Relaxed structures: Fddd InOF(100) on I-42d CuAlSe2(110)

2 cells of InOF(100) on 2 of CuAlSe2(110), with [01-1] along [1-11]; the film is strained by +2.6% and −1.3% in the plane and −0.5% along its normal. The learned potential PET-MAD placed the film on the substrate, for up to three pairs of terminations. DFT then relaxed up to 6 Å on each side of the interface, with the rest of the substrate held and the rest of the film rigid, and the same atoms of each slab alone.

The interface (24 Al, 24 Cu, 44 F, 44 In, 44 O and 48 Se atoms), relaxed in r2SCAN+rVV10:
228
Lattice="6.7721 0 0 2.4078 12.8218 0 0 0 57.6" pbc="T T F"
Se 3.432 2.434 7.133
Se 8.022 8.845 7.133
Se 5.686 5.699 7.529
Se 3.503 12.11 7.529
Cu 5.287 3.404 8.14
Cu 3.104 9.815 8.14
Al 3.074 0.429 8.174
Al 7.663 6.84 8.174
Cu 2.54 2.913 9.276
Cu 7.13 9.324 9.276
Se 6.88 2.388 9.537
Se 2.338 5.476 9.466
Al 4.545 6.397 9.481
Se 4.698 8.799 9.537
Se 6.928 11.887 9.466
Al 9.134 12.807 9.481
Al 5.716 3.22 11.447
Cu 1.213 6.386 11.389
Al 3.533 9.631 11.447
Cu 5.803 12.797 11.389
Se 3.455 2.398 11.471
Se 5.698 5.612 11.462
Se 8.045 8.808 11.471
Se 3.516 12.023 11.462
Cu 0 0 13.425
Se 6.805 2.411 13.417
Al 2.295 3.205 13.425
Se 2.318 5.603 13.434
Cu 4.59 6.411 13.425
Se 4.623 8.822 13.417
Al 6.885 9.616 13.425
Se 6.908 12.014 13.434
Al 3.386 0 15.397
Se 3.41 2.398 15.389
Cu 5.681 3.205 15.397
Se 5.714 5.616 15.405
Al 1.204 6.411 15.397
Se 8 8.809 15.389
Cu 3.499 9.616 15.397
Se 3.532 12.027 15.405
Al 0 0 17.368
Se 6.796 2.398 17.376
Cu 2.295 3.205 17.368
Se 2.328 5.616 17.36
Al 4.59 6.411 17.368
Se 4.613 8.809 17.376
Cu 6.885 9.616 17.368
Se 6.918 12.027 17.36
Cu 3.386 0 19.339
Se 3.419 2.411 19.347
Al 5.681 3.205 19.339
Se 5.705 5.603 19.331
Cu 1.204 6.411 19.339
Se 8.009 8.822 19.347
Al 3.499 9.616 19.339
Se 3.522 12.014 19.331
Cu 0 0 21.31
Se 6.805 2.411 21.302
Al 2.295 3.205 21.31
Se 2.318 5.603 21.318
Cu 4.59 6.411 21.31
Se 4.623 8.822 21.302
Al 6.885 9.616 21.31
Se 6.908 12.014 21.318
Al 3.386 0 23.281
Se 3.41 2.398 23.273
Cu 5.681 3.205 23.281
Se 5.714 5.616 23.289
Al 1.204 6.411 23.281
Se 8 8.809 23.273
Cu 3.499 9.616 23.281
Se 3.532 12.027 23.289
Se 6.864 2.403 25.21
Se 4.589 8.808 25.21
Cu 6.821 9.649 25.16
Al 6.752 0.016 25.259
Se 2.392 5.598 25.256
Al 4.651 6.409 25.279
Se 6.879 12.039 25.263
Cu 2.391 3.175 25.357
Se 7.946 8.792 27.078
Al 3.407 9.626 27.129
Al 5.745 3.182 27.19
Se 5.931 5.587 27.151
Cu 5.693 12.797 27.212
Se 3.526 2.38 27.337
Se 3.364 12.022 27.301
Cu 1.491 6.385 27.379
Cu 4.362 6.597 28.573
Al 6.62 9.829 28.794
Se 7.214 2.359 28.876
Se 4.482 8.897 29.087
Cu 6.437 0.056 29.243
Se 2.574 5.278 29.273
Se 6.527 12.161 29.388
Al 2.971 2.912 29.731
F 7.576 9.17 30.043
F 4.582 2.775 30.362
O 2.268 2.078 31.187
In 4.638 12.602 31.318
O 0.163 0.19 31.426
In 6.771 2.37 31.42
In 3.074 6.271 31.593
O 7.82 6.778 31.644
O 3.316 8.377 31.642
In 8.136 8.82 32.023
F 6.53 4.309 32.15
F 4.676 10.702 32.242
F 7.621 10.832 32.176
F 3.422 4.292 32.316
O 3.358 0.243 33.084
O 5.506 1.964 33.109
In 3.324 2.376 33.126
In 8.032 12.635 33.149
In 6.681 6.185 33.2
O 4.543 6.563 33.164
In 4.487 8.793 33.257
O 6.588 8.429 33.383
F 1.268 2.682 33.79
F 2.378 9.323 34.012
F 1.936 5.794 34.074
F 3.14 12.233 34.075
In 6.156 3.025 34.889
O 3.949 3.387 34.922
In 3.902 5.555 34.915
O 7.281 11.657 34.937
In 5.106 12.05 34.88
O 6.098 5.173 34.957
O 5.074 9.906 34.963
In 7.214 9.493 35.086
F 2.624 1.156 35.734
F 3.906 7.573 35.686
F 6.166 1.114 35.77
F 7.401 7.524 35.857
In 2.771 3.045 36.702
O 7.345 3.447 36.678
O 2.725 5.207 36.677
In 7.298 5.609 36.7
In 3.975 9.456 36.702
O 8.549 9.858 36.678
O 3.929 11.618 36.677
In 8.502 12.02 36.7
F 4.734 2.721 37.559
F 5.334 5.92 37.559
F 5.938 9.132 37.559
F 6.538 12.331 37.559
O 6.74 0.245 38.442
O 2.125 1.998 38.444
In 6.696 2.404 38.42
In 3.372 6.249 38.42
O 7.944 6.656 38.442
O 3.329 8.409 38.444
In 7.9 8.815 38.42
In 4.576 12.66 38.42
F 3.342 4.326 39.311
F 6.734 4.327 39.312
F 4.545 10.737 39.311
F 7.938 10.738 39.312
O 3.357 0.242 40.182
O 5.509 2.001 40.181
In 3.31 2.404 40.204
In 6.759 6.251 40.205
O 4.561 6.653 40.182
O 6.713 8.412 40.181
In 4.514 8.815 40.204
In 7.963 12.662 40.205
F 1.346 2.714 41.063
F 1.95 5.926 41.063
F 2.55 9.125 41.063
F 3.154 12.337 41.063
In 6.156 3.044 41.924
O 3.956 3.45 41.946
O 6.113 5.203 41.948
In 3.912 5.61 41.923
In 7.36 9.455 41.924
O 5.16 9.861 41.946
O 7.317 11.614 41.948
In 5.116 12.021 41.923
F 2.746 1.122 42.816
F 6.126 1.121 42.815
F 3.95 7.533 42.816
F 7.33 7.531 42.815
In 2.771 3.045 43.709
O 7.345 3.447 43.686
O 2.725 5.207 43.684
In 7.298 5.609 43.708
In 3.975 9.456 43.709
O 8.549 9.858 43.686
O 3.929 11.618 43.684
In 8.502 12.02 43.708
F 4.738 2.693 44.5
F 5.942 9.104 44.5
F 5.35 5.868 44.614
F 6.554 12.279 44.614
In 6.669 2.323 45.326
In 7.873 8.734 45.326
O 6.743 0.182 45.451
O 2.088 1.999 45.479
In 3.383 6.238 45.457
O 7.947 6.593 45.451
O 3.292 8.41 45.479
In 4.587 12.649 45.457
F 3.362 4.271 46.244
F 4.566 10.682 46.244
F 6.799 4.219 46.448
F 8.003 10.63 46.448
O 5.53 1.967 47.112
O 6.734 8.378 47.112
O 3.356 0.278 47.204
O 4.56 6.689 47.204
In 3.231 2.41 47.297
In 6.801 6.277 47.251
In 4.435 8.821 47.297
In 8.005 12.688 47.251
F 2.014 5.893 48
F 3.218 12.304 48
F 1.316 2.576 48.344
F 2.52 8.987 48.344
In 6.174 3.363 48.507
In 7.378 9.774 48.507
O 4.081 3.472 48.875
In 3.933 5.558 48.932
O 5.285 9.883 48.875
In 5.137 11.969 48.932
O 6.139 5.334 48.978
O 7.343 11.745 48.978
F 2.332 0.281 50.469
F 3.536 6.692 50.469

The strained slab of Fddd InOF(100) alone (44 F, 44 In and 44 O atoms), relaxed in r2SCAN+rVV10:
132
Lattice="6.7721 0 0 2.4078 12.8218 0 0 0 33.6" pbc="T T F"
F 5.798 3.087 6.554
F 7.001 9.498 6.555
O 6.611 0.185 8.061
In 6.775 2.343 8.059
O 7.815 6.596 8.061
In 7.979 8.754 8.059
O 2.046 1.889 8.188
O 3.25 8.3 8.188
In 2.993 6.244 8.541
In 4.197 12.655 8.541
F 3.558 4.268 8.621
F 4.761 10.678 8.621
F 6.785 4.199 9.145
F 7.989 10.611 9.145
O 5.458 1.992 9.777
In 3.313 2.438 9.759
In 6.714 6.223 9.785
O 6.662 8.403 9.777
In 4.517 8.849 9.759
In 7.918 12.634 9.785
O 3.387 0.19 9.872
O 4.591 6.6 9.872
F 2.071 5.812 10.56
F 3.275 12.223 10.56
F 1.425 2.661 10.824
F 2.629 9.071 10.825
In 6.19 3.046 11.484
O 3.979 3.452 11.547
In 7.394 9.457 11.484
O 5.183 9.863 11.547
O 6.166 5.213 11.587
O 7.371 11.624 11.587
In 4.018 5.594 11.662
In 5.222 12.005 11.662
F 6.218 1.1 12.38
F 7.423 7.51 12.38
F 2.795 1.099 12.518
F 3.999 7.51 12.518
In 2.769 3.044 13.33
O 7.343 3.446 13.306
O 2.723 5.205 13.305
In 7.296 5.608 13.328
In 3.973 9.455 13.33
O 8.547 9.857 13.306
O 3.927 11.616 13.305
In 8.5 12.019 13.328
F 4.732 2.72 14.187
F 5.332 5.918 14.188
F 5.936 9.131 14.187
F 6.536 12.329 14.188
In 6.694 2.403 15.048
In 3.37 6.248 15.049
In 7.898 8.814 15.048
In 4.574 12.659 15.049
O 6.738 0.243 15.071
O 2.123 1.996 15.072
O 7.942 6.654 15.071
O 3.326 8.407 15.072
F 3.34 4.325 15.939
F 6.731 4.326 15.941
F 4.543 10.736 15.939
F 7.935 10.737 15.941
O 3.355 0.24 16.81
O 5.507 2 16.809
In 3.308 2.402 16.832
In 6.757 6.249 16.834
O 4.559 6.651 16.81
O 6.711 8.411 16.809
In 4.512 8.813 16.832
In 7.961 12.66 16.834
F 1.344 2.713 17.692
F 1.948 5.925 17.691
F 2.548 9.124 17.692
F 3.151 12.336 17.691
In 6.154 3.043 18.552
O 3.954 3.449 18.574
O 6.11 5.202 18.576
In 3.91 5.609 18.552
In 7.358 9.454 18.552
O 5.158 9.86 18.574
O 7.314 11.613 18.576
In 5.114 12.02 18.552
F 2.744 1.12 19.444
F 6.124 1.119 19.443
F 3.947 7.531 19.444
F 7.327 7.53 19.443
In 2.769 3.044 20.337
O 7.343 3.446 20.314
O 2.723 5.205 20.312
In 7.296 5.608 20.336
In 3.973 9.455 20.337
O 8.547 9.857 20.314
O 3.927 11.616 20.312
In 8.5 12.019 20.336
F 4.736 2.692 21.128
F 5.94 9.102 21.128
F 5.348 5.867 21.242
F 6.552 12.278 21.242
In 6.667 2.322 21.954
In 7.871 8.733 21.954
O 6.741 0.181 22.079
O 2.086 1.998 22.107
In 3.381 6.237 22.085
O 7.945 6.591 22.079
O 3.29 8.409 22.107
In 4.585 12.648 22.085
F 3.36 4.27 22.872
F 4.564 10.681 22.872
F 6.797 4.218 23.076
F 8.001 10.628 23.076
O 5.527 1.966 23.74
O 6.731 8.377 23.74
O 3.354 0.277 23.832
O 4.558 6.688 23.832
In 3.229 2.409 23.925
In 6.799 6.275 23.879
In 4.433 8.82 23.925
In 8.003 12.686 23.879
F 2.012 5.892 24.628
F 3.216 12.303 24.628
F 1.314 2.575 24.973
F 2.518 8.986 24.973
In 6.172 3.362 25.135
In 7.376 9.773 25.135
O 4.079 3.47 25.504
O 5.282 9.881 25.504
O 6.137 5.332 25.606
In 3.931 5.556 25.56
O 7.341 11.743 25.606
In 5.135 11.967 25.56
F 2.33 0.28 27.098
F 3.534 6.691 27.098
